Relaxed surfaces of ZnLi2Mn3O8 (P213)

Miller indices refer to the conventional cell with roughly a = 8.2 Å. A slab's termination, or an adsorbate's site, needn't be the most stable one. Unless it was free, the lattice is the bulk crystal's, which may come from another functional.

A (100) slab with H added as an adsorbate (1 H, 8 Li, 12 Mn, 32 O and 4 Zn atoms, net moment 37 μB), relaxed in r2SCAN with the first 15 atoms held:
57
Lattice="8.1468 0 0 0 8.1468 0 0 0 22.364" pbc="T T F"
Li 5.37 6.533 6.36
O 1.298 5.156 6.707
O 3.3 6.832 6.726
O 5.21 1.153 6.794
O 4.962 4.791 6.78
O 6.922 2.897 6.909
Li 1.205 7.094 6.879
O 3.172 3.103 7.03
Mn 3.043 5.078 6.997
O 0.739 1.021 7.078
Mn 7.069 1.042 7.078
Mn 5.062 3.013 7.053
O 7.013 7.322 7.058
Zn 0.058 4.136 7.688
Zn 4.006 0.035 7.874
O 4.894 2.989 8.832
O 3.089 4.901 8.786
O 7.181 0.921 8.878
Mn 0.979 0.991 8.911
O 2.834 1.122 8.933
Mn 3.023 3.03 8.906
Li 5.122 5.06 8.927
Mn 7.14 7.088 8.898
O 0.848 7.307 8.917
O 1.099 2.95 8.996
O 7.146 5.264 8.991
O 5.219 7.135 9.091
Li 1.998 6.098 9.835
Li 6.094 2.059 10.014
O 2.916 3.041 10.791
Li 2.991 0.983 10.929
O 0.956 1.187 10.85
Mn 1 3.069 10.947
O 7.279 3.22 10.928
O 0.912 4.96 10.886
O 5.287 5.216 10.939
O 7.039 7.034 10.863
Mn 5.111 7.093 10.938
Mn 7.188 5.052 10.972
O 5.044 0.848 11.106
O 3.23 7.056 11.051
Zn 3.986 4.224 11.906
Zn 8.086 0.076 12.161
O 1.098 3.204 12.807
O 7.326 5.035 12.803
Mn 3.018 7.087 12.832
Mn 5.083 0.921 12.883
Li 7.319 2.96 12.87
O 4.976 7.216 12.86
Mn 1.024 5.11 12.982
O 1.202 7.03 13.046
O 3.194 0.739 13.093
O 6.81 1.115 13.18
O 4.665 2.84 13.248
O 2.938 5.262 13.167
Li 2.635 2.425 13.504
H 5.201 3.327 13.882

A (100) slab with H added as an adsorbate (1 H, 8 Li, 12 Mn, 32 O and 4 Zn atoms, net moment 37 μB), relaxed in r2SCAN with the first 15 atoms held:
57
Lattice="8.1468 0 0 0 8.1468 0 0 0 22.364" pbc="T T F"
Li 5.37 6.533 6.36
O 1.298 5.156 6.707
O 3.3 6.832 6.726
O 5.21 1.153 6.794
O 4.962 4.791 6.78
O 6.922 2.897 6.909
Li 1.205 7.094 6.879
O 3.172 3.103 7.03
Mn 3.043 5.078 6.997
O 0.739 1.021 7.078
Mn 7.069 1.042 7.078
Mn 5.062 3.013 7.053
O 7.013 7.322 7.058
Zn 0.058 4.136 7.688
Zn 4.006 0.035 7.874
O 4.894 2.988 8.834
O 3.089 4.904 8.786
O 7.185 0.918 8.879
Mn 0.986 0.995 8.911
O 2.84 1.122 8.935
Mn 3.02 3.034 8.917
Li 5.119 5.04 8.925
Mn 7.156 7.087 8.89
O 0.856 7.303 8.918
O 1.096 2.947 9.002
O 7.15 5.26 8.982
O 5.217 7.128 9.085
Li 2.016 6.091 9.854
Li 6.088 2.053 10.03
O 0.981 1.184 10.847
O 2.908 3.047 10.798
O 7.049 7.034 10.841
Li 3.028 0.974 10.933
O 0.909 4.957 10.889
O 5.29 5.207 10.926
Mn 5.126 7.084 10.904
Mn 0.99 3.068 10.972
O 7.267 3.23 10.951
Mn 7.191 5.056 10.952
O 5.071 0.808 11.11
O 3.256 7.049 11.084
Zn 4.092 4.114 11.97
Zn 8.137 0.084 12.132
O 1.067 3.204 12.823
O 7.303 5.137 12.798
Mn 5.154 1.04 12.887
Mn 3.03 7.023 12.862
O 5.087 7.082 12.901
Li 7.039 3.024 12.961
Mn 1.026 5.089 12.984
O 1.245 7.015 13.032
O 4.864 2.755 13.11
O 3.282 0.651 13.161
O 6.891 1.071 13.175
O 2.945 5.199 13.161
H 5.767 6.428 13.178
Li 2.696 2.384 13.465

A (100) slab with H added as an adsorbate (1 H, 8 Li, 12 Mn, 32 O and 4 Zn atoms, net moment 37 μB), relaxed in r2SCAN with the first 15 atoms held:
57
Lattice="8.1468 0 0 0 8.1468 0 0 0 22.364" pbc="T T F"
Li 5.37 6.533 6.36
O 1.298 5.156 6.707
O 3.3 6.832 6.726
O 5.21 1.153 6.794
O 4.962 4.791 6.78
O 6.922 2.897 6.909
Li 1.205 7.094 6.879
O 3.172 3.103 7.03
Mn 3.043 5.078 6.997
O 0.739 1.021 7.078
Mn 7.069 1.042 7.078
Mn 5.062 3.013 7.053
O 7.013 7.322 7.058
Zn 0.058 4.136 7.688
Zn 4.006 0.035 7.874
O 4.894 2.994 8.833
O 3.091 4.905 8.785
O 7.184 0.92 8.878
Mn 0.984 0.996 8.903
O 2.839 1.127 8.929
Mn 3.022 3.039 8.918
Li 5.116 5.059 8.932
Mn 7.14 7.083 8.891
O 0.851 7.306 8.921
O 1.098 2.95 9.004
O 7.144 5.258 8.984
O 5.221 7.13 9.099
Li 2.014 6.087 9.837
Li 6.096 2.072 10.002
O 0.981 1.185 10.837
O 2.918 3.056 10.804
Li 3.002 0.987 10.894
O 0.914 4.954 10.886
O 5.293 5.206 10.944
O 7.047 7.022 10.852
Mn 0.999 3.07 10.973
O 7.27 3.213 10.959
Mn 7.194 5.047 10.968
Mn 5.119 7.077 10.956
O 5.087 0.833 11.105
O 3.237 7.061 11.051
Zn 4.12 4.127 11.997
Zn 0.048 8.137 12.028
O 1.08 3.198 12.825
O 7.339 5.083 12.792
Mn 3.047 7.04 12.829
Mn 4.975 0.993 12.862
Li 6.994 3.091 12.94
O 4.95 7.197 12.873
Mn 1.034 5.089 12.985
O 3.18 0.749 13.056
O 4.861 2.737 13.149
O 2.958 5.228 13.145
O 1.225 7.011 13.078
O 6.935 1.002 13.225
Li 2.709 2.488 13.45
H 7.09 0.606 14.09

A (100) slab with H added as an adsorbate (1 H, 8 Li, 12 Mn, 32 O and 4 Zn atoms, net moment 37 μB), relaxed in r2SCAN with the first 15 atoms held:
57
Lattice="8.1468 0 0 0 8.1468 0 0 0 22.364" pbc="T T F"
Li 5.37 6.533 6.36
O 1.298 5.156 6.707
O 3.3 6.832 6.726
O 5.21 1.153 6.794
O 4.962 4.791 6.78
O 6.922 2.897 6.909
Li 1.205 7.094 6.879
O 3.172 3.103 7.03
Mn 3.043 5.078 6.997
O 0.739 1.021 7.078
Mn 7.069 1.042 7.078
Mn 5.062 3.013 7.053
O 7.013 7.322 7.058
Zn 0.058 4.136 7.688
Zn 4.006 0.035 7.874
O 4.891 2.996 8.833
O 3.078 4.907 8.784
O 7.18 0.916 8.88
Mn 0.986 0.996 8.914
O 2.835 1.128 8.933
Mn 3.017 3.038 8.918
Li 5.086 5.065 8.92
Mn 7.137 7.106 8.895
O 0.848 7.309 8.921
O 1.089 2.954 9.006
O 7.144 5.249 8.993
O 5.227 7.125 9.074
Li 2.007 6.095 9.858
Li 6.077 2.049 10.029
O 0.973 1.194 10.847
O 2.902 3.063 10.795
Li 3.017 0.987 10.943
O 7.258 3.235 10.946
O 0.885 4.971 10.905
Mn 7.166 5.049 10.87
O 5.291 5.193 10.913
O 7.052 7.011 10.851
Mn 5.109 7.091 10.939
Mn 0.994 3.074 10.975
O 5.057 0.815 11.077
O 3.241 7.054 11.053
Zn 4.131 4.096 11.987
Zn 0.009 0.074 12.146
O 1.093 3.227 12.825
Mn 3.091 7.064 12.838
O 5.011 7.134 12.839
Mn 5.119 0.983 12.863
O 7.272 5.065 12.857
Li 6.962 2.947 12.968
Mn 1.119 5.105 12.981
O 1.244 6.989 13.04
O 3.218 0.699 13.101
O 4.876 2.738 13.119
O 2.984 5.209 13.148
O 6.867 1.026 13.153
H 6.705 5.784 13.186
Li 2.739 2.43 13.483

A (100) slab (8 Li, 12 Mn, 32 O and 4 Zn atoms, net moment 36 μB), relaxed in r2SCAN with the first 15 atoms held:
56
Lattice="8.1468 0 0 0 8.1468 0 0 0 22.364" pbc="T T F"
Li 5.37 6.533 6.36
O 1.298 5.156 6.707
O 3.3 6.832 6.726
O 5.21 1.153 6.794
O 4.962 4.791 6.78
O 6.922 2.897 6.909
Li 1.205 7.094 6.879
O 3.172 3.103 7.03
Mn 3.043 5.078 6.997
O 0.739 1.021 7.078
Mn 7.069 1.042 7.078
Mn 5.062 3.013 7.053
O 7.013 7.322 7.058
Zn 0.058 4.136 7.688
Zn 4.006 0.035 7.874
O 4.893 2.995 8.833
O 3.078 4.904 8.787
O 7.181 0.92 8.878
Mn 0.981 0.99 8.906
O 2.832 1.125 8.93
Mn 3.022 3.033 8.916
Li 5.114 5.063 8.925
Mn 7.136 7.095 8.898
O 0.854 7.309 8.919
O 1.091 2.957 9.013
O 7.176 5.258 9.007
O 5.227 7.121 9.074
Li 2.044 6.133 9.833
Li 6.09 2.06 10.03
O 2.907 3.044 10.789
O 7.043 7.031 10.848
Li 3.019 0.989 10.933
O 0.957 1.183 10.854
O 7.279 3.238 10.941
O 5.302 5.199 10.929
Mn 5.112 7.107 10.945
Mn 0.997 3.021 10.963
O 0.951 4.994 10.982
Mn 7.153 5.065 10.954
O 3.239 7.072 11.029
O 5.052 0.833 11.076
Zn 4.13 4.11 11.986
Zn 8.076 0.067 12.175
O 1.118 3.247 12.803
Mn 1.062 5.115 12.782
O 7.393 5.096 12.783
Mn 3.07 7.087 12.809
O 4.962 7.176 12.831
Mn 5.088 1.004 12.865
Li 6.939 3.02 12.984
O 1.209 6.969 12.953
O 3.172 0.718 13.089
O 4.832 2.759 13.135
O 2.921 5.224 13.063
O 6.833 1.082 13.157
Li 2.772 2.466 13.493
